Relaxed structures from a DFT study of these cases:
- a Si dangling bond (backed by three O) with P in place of the Si near the interface of SiO2 on the polar faces of 4H-SiC
- a Si dangling bond (backed by three O) near the interface of SiO2 on the polar faces of 4H-SiC

They can include metastable forms and reference structures, such as a clean host or a free molecule. Learned potentials proposed many of the starting structures, and made any amorphous part.

A periodic cell (C91H7O63PSi119, charge -2), relaxed in r2SCAN:
281
Lattice="11.0972 0 0 -0.4268 11.089 0 -0.8096 0.6209 25.9901" pbc="T T T"
C 4.061 4.646 0.495
C 4.936 1.646 0.637
C 3.173 7.642 0.625
C 7.964 1.059 0.737
C 0.977 5.311 0.729
C 6.163 6.872 0.694
C 8.28 9.039 0.696
C 10.854 0.121 0.756
C 1.894 2.396 0.753
C 10.015 3.067 0.774
C 7.033 3.904 0.772
C 9.184 6.077 0.81
C 0.187 8.3 0.8
C 5.307 9.827 0.78
C 2.319 10.576 0.754
Si 3.634 2.909 1.236
Si 2.765 5.865 1.174
Si 5.734 5.138 1.3
Si 4.882 8.094 1.339
Si 1.897 8.833 1.342
Si 7.038 10.332 1.28
Si 1.458 0.678 1.383
Si 6.591 2.191 1.351
Si 0.608 3.583 1.387
Si 8.739 4.328 1.383
Si -0.225 6.596 1.437
Si 7.856 7.333 1.353
Si 9.985 9.511 1.379
Si 4.036 11.056 1.359
Si 9.644 1.377 1.495
C 2.755 5.845 3.123
C 6.592 2.154 3.231
C 3.618 2.902 3.165
C 5.728 5.116 3.196
C 7.877 7.321 3.233
C 4.879 8.078 3.217
C 1.907 8.806 3.229
C 7.036 10.31 3.192
C 4.037 11.043 3.237
C 1.47 0.668 3.26
C 9.601 1.395 3.328
C 0.619 3.613 3.259
C 8.736 4.358 3.257
C -0.223 6.578 3.286
C 10 9.528 3.259
Si 5.309 3.386 3.836
Si 2.336 4.126 3.824
Si 4.448 6.344 3.818
Si 6.589 8.572 3.836
Si 6.175 0.427 3.86
Si 3.183 1.178 3.858
Si 0.21 1.896 3.91
Si 8.295 2.629 3.891
Si 10.448 4.845 3.889
Si 7.437 5.593 3.854
Si 1.498 7.068 3.852
Si 9.582 7.806 3.885
Si 3.609 9.309 3.864
Si 0.622 10.026 3.879
Si 8.723 10.757 3.895
C 5.308 3.364 5.744
C 2.341 4.107 5.736
C 7.439 5.581 5.746
C 4.449 6.326 5.728
C 1.489 7.058 5.747
C 6.587 8.547 5.739
C 6.166 0.402 5.755
C 3.181 1.154 5.763
C 0.197 1.881 5.792
C 8.294 2.618 5.771
C 10.438 4.835 5.77
C 9.581 7.792 5.771
C 3.604 9.285 5.759
C 0.618 10.013 5.776
C 8.721 10.741 5.78
Si 1.48 0.655 6.405
Si 9.575 1.383 6.388
Si 6.585 2.125 6.381
Si 3.609 2.877 6.387
Si 0.638 3.615 6.383
Si 8.723 4.348 6.373
Si 5.728 5.097 6.362
Si 2.757 5.829 6.382
Si -0.217 6.565 6.375
Si 7.861 7.313 6.366
Si 4.882 8.052 6.373
Si 1.906 8.783 6.39
Si 10.008 9.518 6.399
Si 7.012 10.265 6.397
Si 4.034 11.009 6.391
C 7.865 7.328 8.248
C 1.481 0.667 8.299
C 9.578 1.39 8.266
C 6.583 2.124 8.269
C 3.616 2.885 8.294
C 0.645 3.625 8.266
C 8.732 4.355 8.256
C 5.729 5.109 8.251
C 2.761 5.838 8.287
C -0.211 6.58 8.256
C 4.888 8.062 8.274
C 1.91 8.793 8.287
C 10.013 9.534 8.288
C 7.016 10.275 8.293
C 4.036 11.019 8.293
Si 6.996 3.857 8.847
Si 9.165 6.11 8.84
Si 7.876 0.916 8.921
Si 4.885 1.65 8.946
Si 1.913 2.399 8.929
Si 10.04 3.108 8.861
Si 4.038 4.609 8.925
Si 1.055 5.345 8.916
Si 6.166 6.83 8.896
Si 3.192 7.563 8.922
Si 0.201 8.302 8.908
Si 8.3 9.045 8.91
Si 5.311 9.783 8.926
Si 2.333 10.522 8.921
Si -0.661 11.264 8.914
C 10.054 3.105 10.725
C 6.994 3.857 10.704
C 9.167 6.124 10.694
C 7.885 0.93 10.839
C 1.917 2.416 10.84
C 4.044 4.618 10.835
C 1.059 5.35 10.833
C 6.174 6.835 10.8
C 3.198 7.575 10.835
C 0.202 8.304 10.801
C 8.302 9.054 10.807
C 5.316 9.789 10.836
C 2.332 10.531 10.815
C -0.661 11.278 10.808
C 4.887 1.654 10.875
Si 8.738 4.361 11.129
Si 1.477 0.682 11.42
Si 5.778 5.094 11.408
Si -0.255 6.568 11.412
Si 7.891 7.306 11.404
Si 1.902 8.805 11.43
Si 10.019 9.547 11.407
Si 7.028 10.284 11.449
Si 9.599 1.432 11.463
Si 6.608 2.173 11.462
Si 3.612 2.906 11.507
Si 0.606 3.623 11.469
Si 2.772 5.849 11.466
Si 4.908 8.062 11.475
Si 4.026 11.003 11.482
C 8.742 4.335 12.858
C 1.483 0.672 13.283
C 5.82 5.075 13.292
C -0.281 6.533 13.315
C 7.905 7.27 13.305
C 1.883 8.792 13.313
C 10.02 9.559 13.285
C 7.025 10.276 13.345
C 9.589 1.451 13.445
C 6.623 2.172 13.401
C 0.569 3.623 13.424
C 2.788 5.856 13.383
C 4.923 8.05 13.428
C 4.023 10.976 13.409
C 3.586 2.918 13.48
Si 7.639 5.439 13.832
Si 8.36 2.868 13.919
Si 10.204 4.794 13.88
Si 4.562 6.292 13.943
Si 1.421 7.068 13.914
Si 9.601 7.814 13.857
Si 0.622 10.041 13.9
Si 8.733 10.78 13.943
Si 6.172 0.424 13.968
Si 3.168 1.144 13.969
Si 0.229 1.872 13.995
Si 5.354 3.407 13.97
Si 6.666 8.523 13.976
Si 3.562 9.215 14.041
Si 2.248 4.19 14.052
C 8.726 4.402 15.181
H 1.259 7.144 15.362
O 9.542 7.946 15.497
O 6.035 0.411 15.59
O 2.966 1.025 15.608
O 5.521 3.608 15.616
O 4.806 6.152 15.586
O 6.987 8.564 15.619
O 0.677 10.208 15.555
O 8.737 10.52 15.584
O 0.429 1.656 15.67
O 1.999 4.472 15.678
O 3.338 8.95 15.672
Si 8.488 9.006 16.139
Si 1.537 0.547 16.225
H 8.71 4.443 16.267
Si 5.197 4.893 16.541
Si 6.205 0.735 17.14
H 10.383 1.694 17.077
Si 2.409 5.133 17.101
O 2.459 6.75 17.112
Si 3.091 8.247 17.121
O 7.431 1.768 17.308
O 3.882 4.546 17.418
O 6.276 5.228 17.718
O 8.748 8.951 17.714
O 1.659 0.425 17.833
O 4.868 1.441 17.75
O 4.549 8.173 17.807
O 9.999 1.489 17.944
O 6.075 10.405 17.88
O 2.107 9.11 18.086
O 1.506 4.603 18.337
Si 8.595 2.128 18.366
O 8.731 3.749 18.478
O 8.892 6.46 18.692
Si 5.572 9.072 18.657
Si 8.382 7.981 18.946
Si 1.486 10.337 18.943
Si 4.573 2.232 19.136
O 6.777 8.088 19.092
O 3.024 2.652 19.303
O 5.594 3.465 19.343
P 5.735 5.083 19.309
Si 8.649 5.04 19.441
O 0.071 10.021 19.649
Si 1.888 3.736 19.664
O 8.147 1.454 19.77
O 4.835 9.577 19.988
O 7.148 5.166 20.076
O 0.522 3.031 20.183
O 2.504 10.707 20.172
O 4.977 1.194 20.299
O 9.084 8.552 20.271
O 9.719 4.847 20.633
Si 4.056 10.796 20.681
Si -1 9.686 20.813
O 2.429 4.675 20.893
Si 8.659 1.161 21.271
Si -0.538 3.615 21.282
O 9.228 10.967 21.28
O 9.536 2.455 21.712
O 1.043 6.721 21.751
O -0.224 9.047 22.079
O 7.342 0.942 22.201
Si 1.639 5.272 22.186
O 4.516 10.693 22.227
O 0.382 4.248 22.475
Si 0.196 7.657 22.771
Si 5.62 11.544 23.08
O 9.965 6.816 23.202
O 2.514 5.521 23.516
O 5.216 1.597 23.823
O 1.152 7.934 24.045
O 8.849 4.473 24.082
O 4.101 3.717 24.203
O 9.759 2.044 24.308
O 5.068 6.011 24.294
O 3.939 8.208 24.265
O 6.672 8.266 24.265
O 2.382 10.134 24.321
O 8.704 10.395 24.317
O 6.162 10.668 24.303
O -0.001 11.257 24.325
O 2.62 1.598 24.351
Si 9.592 5.892 24.477
Si 3.673 5.19 24.617
Si 4.069 2.225 24.756
Si 5.319 7.528 24.824
Si 2.446 8.584 24.779
Si 7.318 9.684 24.841
Si 1.499 11.337 24.909
Si 9.632 11.64 24.892
Si 8.798 3.14 25.048
O 7.441 2.166 25.317
O -0.089 5.689 25.28
O 8.544 6.779 25.345
H 1.003 3.03 25.648
H 6.257 4.51 25.668
H -0.645 8.873 25.695
H 4.465 10.459 25.678

A periodic cell (C91H7O63PSi119), relaxed in r2SCAN:
281
Lattice="11.0972 0 0 -0.4268 11.089 0 -0.8096 0.6209 25.9901" pbc="T T T"
C 4.052 4.635 0.501
C 4.924 1.635 0.641
C 3.163 7.625 0.622
C 7.953 1.04 0.729
C 0.963 5.301 0.72
C 6.15 6.862 0.693
C 8.268 9.027 0.693
C 10.843 0.111 0.755
C 1.878 2.381 0.752
C 10.006 3.051 0.778
C 7.025 3.889 0.769
C 9.175 6.066 0.808
C 0.175 8.288 0.795
C 5.296 9.815 0.776
C 2.31 10.56 0.751
Si 3.618 2.898 1.228
Si 2.745 5.853 1.165
Si 6.588 2.174 1.341
Si 5.73 5.129 1.287
Si 7.846 7.321 1.344
Si 4.87 8.084 1.326
Si 1.888 8.818 1.336
Si 7.026 10.32 1.263
Si 1.452 0.66 1.372
Si 0.598 3.578 1.376
Si 8.73 4.317 1.383
Si -0.233 6.585 1.428
Si 9.975 9.499 1.369
Si 4.026 11.042 1.354
Si 9.626 1.364 1.487
C 2.744 5.842 3.12
C 6.588 2.15 3.228
C 3.613 2.897 3.157
C 5.722 5.11 3.188
C 7.869 7.318 3.227
C 4.872 8.071 3.211
C 1.899 8.804 3.225
C 7.028 10.31 3.185
C 4.028 11.035 3.234
C 1.462 0.667 3.253
C 9.596 1.387 3.323
C 0.612 3.608 3.256
C 8.729 4.355 3.256
C -0.228 6.571 3.282
C 9.993 9.52 3.251
Si 5.303 3.385 3.837
Si 2.334 4.124 3.816
Si 7.432 5.593 3.849
Si 4.442 6.339 3.818
Si 1.49 7.071 3.846
Si 6.585 8.57 3.831
Si 6.165 0.427 3.854
Si 3.178 1.177 3.851
Si 0.204 1.894 3.914
Si 8.292 2.631 3.884
Si 10.439 4.843 3.886
Si 9.575 7.803 3.882
Si 3.6 9.305 3.859
Si 0.613 10.025 3.874
Si 8.72 10.749 3.892
C 6.165 0.415 5.749
C 5.308 3.379 5.739
C 2.338 4.124 5.729
C 7.437 5.594 5.741
C 4.449 6.341 5.724
C 1.488 7.072 5.743
C 6.585 8.564 5.732
C 3.179 1.171 5.755
C 0.196 1.896 5.79
C 8.292 2.63 5.765
C 10.438 4.848 5.766
C 9.58 7.806 5.766
C 3.602 9.302 5.755
C 0.616 10.028 5.77
C 8.719 10.753 5.774
Si 1.477 0.667 6.4
Si 9.574 1.394 6.383
Si 6.581 2.136 6.375
Si 3.608 2.892 6.383
Si 0.635 3.627 6.379
Si 8.723 4.36 6.37
Si 5.725 5.109 6.358
Si 2.758 5.843 6.379
Si -0.221 6.577 6.369
Si 7.86 7.326 6.361
Si 4.88 8.065 6.368
Si 1.902 8.797 6.386
Si 10.006 9.53 6.396
Si 7.01 10.276 6.392
Si 4.032 11.025 6.387
C 8.727 4.357 8.248
C 5.723 5.111 8.243
C -0.216 6.582 8.247
C 7.858 7.332 8.238
C 1.475 0.67 8.291
C 9.573 1.391 8.257
C 6.578 2.127 8.259
C 3.61 2.886 8.284
C 0.64 3.628 8.258
C 2.756 5.842 8.279
C 4.883 8.063 8.265
C 1.903 8.797 8.278
C 10.008 9.535 8.281
C 7.011 10.279 8.285
C 4.031 11.021 8.285
Si 6.989 3.858 8.84
Si 9.159 6.114 8.83
Si 7.87 0.918 8.916
Si 4.879 1.652 8.939
Si 1.906 2.401 8.925
Si 10.036 3.106 8.852
Si 4.03 4.609 8.919
Si 1.05 5.347 8.913
Si 6.16 6.831 8.891
Si 3.185 7.566 8.918
Si 0.194 8.301 8.903
Si 8.293 9.046 8.905
Si 5.305 9.783 8.922
Si 2.327 10.523 8.916
Si -0.668 11.266 8.909
C 10.048 3.095 10.714
C 6.982 3.848 10.692
C 9.159 6.119 10.68
C 7.875 0.922 10.828
C 1.905 2.409 10.833
C 4.035 4.61 10.829
C 1.05 5.343 10.825
C 6.163 6.829 10.79
C 3.19 7.568 10.826
C 0.191 8.296 10.795
C 8.293 9.045 10.801
C 5.306 9.783 10.828
C 2.323 10.524 10.805
C -0.671 11.274 10.802
C 4.877 1.65 10.87
Si 8.729 4.354 11.11
Si 1.469 0.675 11.415
Si 5.768 5.092 11.398
Si -0.26 6.561 11.405
Si 7.879 7.299 11.396
Si 1.894 8.799 11.426
Si 10.011 9.543 11.404
Si 7.018 10.278 11.446
Si 9.584 1.425 11.458
Si 6.603 2.163 11.456
Si 3.599 2.901 11.506
Si 0.601 3.621 11.462
Si 2.763 5.844 11.465
Si 4.898 8.059 11.471
Si 4.018 10.997 11.481
C 8.736 4.338 12.834
C 1.474 0.677 13.273
C 5.814 5.078 13.28
C -0.287 6.533 13.309
C 7.898 7.27 13.294
C 1.876 8.796 13.303
C 10.014 9.558 13.275
C 7.018 10.278 13.335
C 9.581 1.451 13.439
C 6.618 2.173 13.39
C 0.562 3.625 13.415
C 2.784 5.859 13.375
C 4.917 8.052 13.417
C 4.015 10.979 13.401
C 3.582 2.921 13.472
Si 7.635 5.437 13.81
Si 8.353 2.878 13.892
Si 10.193 4.792 13.862
Si 4.558 6.296 13.944
Si 1.418 7.073 13.91
Si 9.594 7.815 13.86
Si 0.615 10.045 13.897
Si 8.726 10.777 13.941
Si 6.163 0.424 13.966
Si 3.161 1.146 13.968
Si 0.223 1.874 14.001
Si 5.349 3.41 13.974
Si 6.659 8.526 13.974
Si 3.555 9.216 14.042
Si 2.242 4.195 14.052
C 8.717 4.407 15.159
H 1.252 7.152 15.356
O 9.534 7.948 15.492
O 0.669 10.214 15.545
O 6.035 0.414 15.581
O 2.957 1.028 15.601
O 5.529 3.617 15.607
O 4.819 6.156 15.575
O 6.983 8.564 15.608
O 8.729 10.52 15.575
O 0.427 1.662 15.664
O 1.974 4.484 15.667
O 3.33 8.948 15.662
Si 8.481 9.008 16.144
Si 1.531 0.549 16.23
H 8.699 4.446 16.244
Si 5.195 4.897 16.544
Si 6.205 0.732 17.14
H 10.392 1.713 17.106
Si 2.398 5.136 17.099
O 2.453 6.751 17.094
Si 3.083 8.249 17.122
O 7.436 1.762 17.294
O 3.87 4.541 17.395
O 4.868 1.44 17.744
O 6.271 5.232 17.713
O 8.743 8.952 17.712
O 1.65 0.427 17.832
O 4.541 8.176 17.801
O 6.074 10.398 17.869
O 9.995 1.483 17.958
O 2.093 9.112 18.074
O 1.5 4.602 18.334
Si 8.588 2.129 18.366
O 8.725 3.751 18.461
O 8.892 6.459 18.683
Si 5.569 9.068 18.654
Si 8.377 7.977 18.944
Si 1.478 10.336 18.943
Si 4.572 2.231 19.132
O 6.771 8.08 19.082
O 3.024 2.653 19.296
O 5.594 3.465 19.333
P 5.734 5.082 19.312
Si 8.647 5.039 19.431
O 0.065 10.02 19.65
Si 1.885 3.732 19.661
O 8.13 1.462 19.77
O 4.84 9.577 19.988
O 7.148 5.165 20.07
O 0.522 3.024 20.183
O 2.501 10.703 20.166
O 4.976 1.193 20.295
O 9.075 8.549 20.27
O 9.716 4.842 20.624
Si 4.052 10.794 20.672
Si 10.086 9.686 20.808
O 2.423 4.673 20.892
Si 8.652 1.162 21.265
Si -0.543 3.61 21.274
O 9.217 10.967 21.28
O 9.53 2.453 21.717
O 1.036 6.721 21.752
O -0.241 9.048 22.084
O 7.341 0.939 22.209
Si 1.627 5.268 22.177
O 4.502 10.694 22.226
O 0.37 4.249 22.475
Si 0.18 7.655 22.76
Si 5.615 11.535 23.07
O 9.952 6.809 23.201
O 2.5 5.52 23.518
O 5.221 1.585 23.838
O 8.823 4.465 24.094
O 1.127 7.925 24.052
O 4.084 3.705 24.215
O 9.762 2.038 24.312
O 5.064 5.99 24.305
O 3.926 8.184 24.263
O 6.668 8.247 24.272
O 2.381 10.118 24.329
O 8.699 10.381 24.325
O 6.15 10.654 24.301
O -0.008 11.239 24.327
O 2.614 1.583 24.36
Si 9.581 5.882 24.466
Si 3.66 5.181 24.604
Si 4.064 2.211 24.748
Si 5.311 7.513 24.814
Si 2.433 8.563 24.763
Si 7.307 9.672 24.829
Si 1.491 11.32 24.898
Si 9.625 11.63 24.881
Si 8.793 3.126 25.04
O 7.443 2.14 25.32
O -0.103 5.666 25.279
O 8.54 6.767 25.349
H 0.988 3.014 25.647
H 6.247 4.498 25.665
H -0.653 8.862 25.69
H 4.454 10.447 25.673

A periodic cell (C91H7O63PSi119, charge +1, net moment 1 μB), relaxed in r2SCAN:
281
Lattice="11.0972 0 0 -0.4268 11.089 0 -0.8096 0.6209 25.9901" pbc="T T T"
C 4.05 4.635 0.497
C 4.922 1.636 0.638
C 3.163 7.626 0.617
C 7.954 1.042 0.721
C 1.877 2.383 0.748
C 0.96 5.299 0.71
C 6.151 6.862 0.688
C 8.269 9.028 0.689
C 2.31 10.562 0.746
C 10.843 0.112 0.751
C 10.005 3.05 0.773
C 7.023 3.889 0.765
C 9.178 6.064 0.797
C 0.177 8.29 0.791
C 5.296 9.816 0.771
Si 3.617 2.9 1.224
Si 2.746 5.857 1.159
Si 6.584 2.175 1.336
Si 5.727 5.131 1.282
Si 7.843 7.327 1.341
Si 4.869 8.087 1.321
Si 1.89 8.822 1.331
Si 7.024 10.322 1.257
Si 4.024 11.045 1.349
Si 1.45 0.662 1.367
Si 0.594 3.578 1.373
Si 8.728 4.315 1.378
Si -0.233 6.592 1.426
Si 9.974 9.502 1.364
Si 9.625 1.365 1.484
C 2.743 5.842 3.116
C 1.462 0.668 3.25
C 6.589 2.149 3.224
C 3.613 2.897 3.155
C 5.722 5.11 3.185
C 7.871 7.317 3.224
C 4.872 8.071 3.207
C 1.899 8.805 3.222
C 9.995 9.52 3.248
C 7.029 10.31 3.18
C 4.029 11.035 3.231
C 9.596 1.387 3.32
C 0.612 3.608 3.252
C 8.729 4.355 3.252
C -0.227 6.57 3.278
Si 3.178 1.178 3.848
Si 5.302 3.386 3.834
Si 2.333 4.126 3.813
Si 7.43 5.594 3.846
Si 4.441 6.341 3.815
Si 1.492 7.074 3.844
Si 6.584 8.572 3.828
Si 6.163 0.428 3.852
Si 0.204 1.895 3.912
Si 8.291 2.632 3.881
Si 10.438 4.843 3.883
Si 9.575 7.806 3.881
Si 3.6 9.307 3.857
Si 0.613 10.027 3.872
Si 8.719 10.751 3.889
C 6.166 0.415 5.747
C 5.308 3.378 5.736
C 2.339 4.124 5.727
C 7.437 5.594 5.739
C 4.449 6.341 5.721
C 1.489 7.072 5.74
C 6.586 8.563 5.728
C 3.18 1.171 5.753
C 0.197 1.896 5.788
C 8.292 2.63 5.763
C 10.438 4.848 5.763
C 9.581 7.805 5.764
C 3.603 9.302 5.753
C 0.618 10.028 5.768
C 8.72 10.753 5.772
Si 1.478 0.666 6.4
Si 9.576 1.393 6.383
Si 6.582 2.135 6.374
Si 3.609 2.89 6.383
Si 0.636 3.626 6.378
Si 8.724 4.358 6.369
Si 5.726 5.108 6.357
Si 2.759 5.841 6.379
Si -0.219 6.576 6.369
Si 7.861 7.324 6.36
Si 4.881 8.064 6.368
Si 1.904 8.796 6.386
Si 10.008 9.53 6.396
Si 7.012 10.275 6.392
Si 4.034 11.023 6.387
C 8.727 4.357 8.247
C 5.723 5.111 8.242
C -0.215 6.582 8.246
C 7.859 7.332 8.236
C 1.476 0.67 8.29
C 9.573 1.391 8.257
C 6.577 2.126 8.258
C 3.61 2.886 8.283
C 0.641 3.629 8.258
C 2.756 5.842 8.278
C 4.883 8.063 8.263
C 1.904 8.797 8.277
C 10.008 9.535 8.28
C 7.011 10.279 8.284
C 4.031 11.02 8.284
Si 6.99 3.856 8.841
Si 9.161 6.113 8.831
Si 7.872 0.916 8.919
Si 4.88 1.65 8.942
Si 1.908 2.4 8.928
Si 10.037 3.105 8.855
Si 4.031 4.607 8.922
Si 1.052 5.346 8.916
Si 6.162 6.83 8.892
Si 3.187 7.564 8.921
Si 0.197 8.3 8.906
Si 8.295 9.044 8.907
Si 5.307 9.782 8.925
Si 2.329 10.521 8.918
Si -0.665 11.265 8.912
C 10.049 3.094 10.717
C 6.981 3.848 10.691
C 9.16 6.12 10.679
C 7.875 0.922 10.828
C 1.905 2.41 10.833
C 4.035 4.61 10.828
C 1.05 5.343 10.826
C 6.163 6.829 10.789
C 3.19 7.568 10.826
C 0.191 8.295 10.795
C 8.293 9.045 10.801
C 5.306 9.783 10.828
C 2.323 10.524 10.805
C -0.671 11.275 10.803
C 4.877 1.651 10.87
Si 8.725 4.358 11.113
Si 1.468 0.677 11.42
Si 5.767 5.094 11.402
Si -0.262 6.563 11.411
Si 7.877 7.301 11.401
Si 1.892 8.801 11.432
Si 10.009 9.544 11.41
Si 9.582 1.426 11.467
Si 6.601 2.164 11.462
Si 3.598 2.904 11.513
Si 0.6 3.623 11.469
Si 2.762 5.846 11.471
Si 4.897 8.06 11.477
Si 7.016 10.28 11.451
Si 4.016 10.999 11.487
C 8.741 4.333 12.836
C 1.475 0.676 13.274
C 5.817 5.077 13.28
C -0.286 6.532 13.31
C 7.9 7.268 13.294
C 1.877 8.796 13.304
C 10.015 9.557 13.277
C 7.019 10.277 13.336
C 9.583 1.45 13.441
C 6.619 2.172 13.392
C 0.564 3.624 13.416
C 2.786 5.859 13.377
C 4.918 8.052 13.418
C 4.016 10.978 13.402
C 3.583 2.921 13.474
Si 7.635 5.436 13.815
Si 8.353 2.878 13.9
Si 10.193 4.793 13.869
Si 1.418 7.074 13.916
Si 9.594 7.815 13.867
Si 0.616 10.046 13.903
Si 8.726 10.775 13.949
Si 6.163 0.423 13.974
Si 3.162 1.147 13.975
Si 0.224 1.874 14.009
Si 5.349 3.411 13.982
Si 4.559 6.296 13.95
Si 6.66 8.525 13.98
Si 3.554 9.216 14.049
Si 2.242 4.197 14.06
C 8.716 4.408 15.162
H 1.251 7.154 15.361
O 9.534 7.947 15.496
O 0.669 10.216 15.547
O 6.032 0.413 15.585
O 2.958 1.027 15.604
O 5.531 3.619 15.61
O 4.822 6.156 15.576
O 6.985 8.561 15.609
O 8.729 10.517 15.579
O 0.43 1.664 15.666
O 1.968 4.489 15.668
O 3.329 8.944 15.664
Si 1.532 0.55 16.238
H 8.696 4.447 16.247
Si 8.48 9.007 16.153
Si 5.194 4.899 16.552
Si 6.209 0.728 17.147
H 10.4 1.726 17.124
Si 2.394 5.137 17.105
O 2.451 6.752 17.093
Si 3.084 8.249 17.13
O 7.44 1.759 17.289
O 3.866 4.54 17.392
O 6.269 5.236 17.718
O 8.742 8.949 17.719
O 1.65 0.429 17.837
O 4.871 1.432 17.752
O 4.545 8.174 17.799
O 6.081 10.391 17.866
O 9.995 1.48 17.967
O 2.095 9.116 18.075
O 1.496 4.6 18.337
Si 8.586 2.128 18.368
O 8.723 3.751 18.458
O 8.889 6.456 18.683
Si 5.571 9.066 18.657
Si 1.476 10.335 18.948
Si 8.375 7.973 18.952
Si 4.572 2.228 19.137
O 6.77 8.078 19.09
O 3.023 2.652 19.292
O 5.595 3.462 19.33
P 5.734 5.079 19.32
Si 8.646 5.037 19.431
O 0.06 10.018 19.646
Si 1.884 3.727 19.662
O 8.122 1.463 19.77
O 4.834 9.581 19.983
O 7.148 5.16 20.075
O 0.522 3.019 20.186
O 2.494 10.702 20.174
O 4.969 1.195 20.306
O 9.076 8.544 20.277
O 9.717 4.839 20.623
Si 4.047 10.794 20.674
Si 10.083 9.687 20.807
O 2.423 4.669 20.893
Si 8.649 1.162 21.262
Si -0.545 3.607 21.273
O 9.213 10.967 21.279
O 9.527 2.452 21.719
O 1.038 6.723 21.749
O -0.238 9.055 22.084
O 7.341 0.937 22.213
Si 1.624 5.267 22.173
O 4.5 10.687 22.228
O 0.365 4.251 22.477
Si 0.182 7.66 22.752
Si 5.613 11.531 23.065
O 9.951 6.814 23.195
O 2.495 5.519 23.519
O 5.222 1.579 23.842
O 8.818 4.467 24.093
O 1.125 7.927 24.05
O 4.09 3.706 24.215
O 9.761 2.038 24.311
O 5.066 5.99 24.304
O 3.929 8.186 24.261
O 6.675 8.242 24.273
O 2.386 10.121 24.328
O 8.701 10.378 24.323
O 6.148 10.65 24.301
O -0.008 11.237 24.324
O 2.611 1.589 24.359
Si 9.58 5.883 24.452
Si 3.66 5.182 24.594
Si 4.064 2.211 24.74
Si 5.313 7.514 24.805
Si 2.433 8.565 24.753
Si 7.308 9.671 24.821
Si 1.492 11.322 24.889
Si 9.625 11.628 24.872
Si 8.791 3.125 25.032
O 7.441 2.139 25.319
O -0.107 5.675 25.279
O 8.546 6.771 25.35
H 0.987 3.016 25.643
H 6.245 4.497 25.66
H -0.651 8.862 25.685
H 4.455 10.447 25.668
